Relaxed crystal structures

Y2MgRe3 (P63/mmc), relaxed in r2SCAN:
{"group": "P6_3/mmc", "cell": {"a": 5.319, "c": 9.428}, "sites": [["Y", "4f", "1/3", "2/3", 0.0727], ["Mg", "2a", 0, 0, 0], ["Re", "6h", 0.8304, 0.6608, 0.25]]}

La2MgRe3 (P63/mmc), relaxed in r2SCAN:
{"group": "P6_3/mmc", "cell": {"a": 5.382, "c": 9.889}, "sites": [["La", "4f", "1/3", "2/3", 0.0718], ["Mg", "2a", 0, 0, 0], ["Re", "6h", 0.8305, 0.661, 0.25]]}

Ca2MgRe3 (P63/mmc), relaxed in r2SCAN:
{"group": "P6_3/mmc", "cell": {"a": 5.269, "c": 9.685}, "sites": [["Ca", "4f", "1/3", "2/3", 0.0688], ["Mg", "2a", 0, 0, 0], ["Re", "6h", 0.8314, 0.6628, 0.25]]}
